Relaxed crystal structures

Ba5In4Te4S7 (Imm2), relaxed in PBE:
{"group": "Imm2", "cell": {"a": 4.422, "b": 39.703, "c": 7.469}, "sites": [["Ba", "2a", 0, 0, 0], ["Ba", "4d", 0, 0.1135, 0.1492], ["Ba", "4d", 0, 0.1832, 0.6481], ["In", "4d", 0, 0.3019, 0.6226], ["In", "4d", 0, 0.4464, 0.0062], ["Te", "4d", 0, 0.0892, 0.6455], ["Te", "4d", 0, 0.2404, 0.0463], ["S", "2b", 0, 0.5, 0.1835], ["S", "4d", 0, 0.3411, 0.8777], ["S", "4d", 0, 0.3481, 0.3955], ["S", "4d", 0, 0.4477, 0.6727]]}

NaInTe2 (R-3m), relaxed in PBE:
{"group": "R-3m", "cell": {"a": 4.336, "c": 22.981}, "sites": [["Na", "3a", 0, 0, 0], ["In", "3b", 0, 0, 0.5], ["Te", "6c", 0, 0, 0.2405]]}

Cs2NaInSb2 (Ibam), relaxed in PBE:
{"group": "Ibam", "cell": {"a": 7.498, "b": 17.529, "c": 7.441}, "sites": [["In", "4a", 0, 0, 0.25], ["Na", "4b", 0.5, 0, 0.25], ["Sb", "8j", 0.2178, 0.0932, 0], ["Cs", "8j", 0.2379, 0.3304, 0]]}

Cs2LiInSb2 (Ibam), relaxed in PBE:
{"group": "Ibam", "cell": {"a": 7.14, "b": 17.798, "c": 7.214}, "sites": [["In", "4a", 0, 0, 0.25], ["Li", "4b", 0.5, 0, 0.25], ["Sb", "8j", 0.2396, 0.0893, 0], ["Cs", "8j", 0.2405, 0.3304, 0]]}

Cs2KInSb2 (Ibam), relaxed in PBE:
{"group": "Ibam", "cell": {"a": 8.223, "b": 17.09, "c": 7.688}, "sites": [["In", "4a", 0, 0, 0.25], ["K", "4b", 0.5, 0, 0.25], ["Sb", "8j", 0.1963, 0.0934, 0], ["Cs", "8j", 0.2649, 0.3281, 0]]}

Rb2NaInSb2 (Ibam), relaxed in PBE:
{"group": "Ibam", "cell": {"a": 7.32, "b": 16.878, "c": 7.366}, "sites": [["In", "4a", 0, 0, 0.25], ["Na", "4b", 0.5, 0, 0.25], ["Sb", "8j", 0.2193, 0.0993, 0], ["Rb", "8j", 0.2388, 0.3291, 0]]}

Cs2Na3InTe4 (C222), relaxed in PBE:
{"group": "C222", "cell": {"a": 7.112, "b": 15.973, "c": 7.137}, "sites": [["In", "2a", 0, 0, 0], ["Na", "2b", 0, 0.5, 0], ["Na", "2c", 0.5, 0, 0.5], ["Na", "2d", 0, 0, 0.5], ["Cs", "4k", 0.25, 0.25, 0.7652], ["Te", "8l", 0.2276, 0.1086, 0.2283]]}
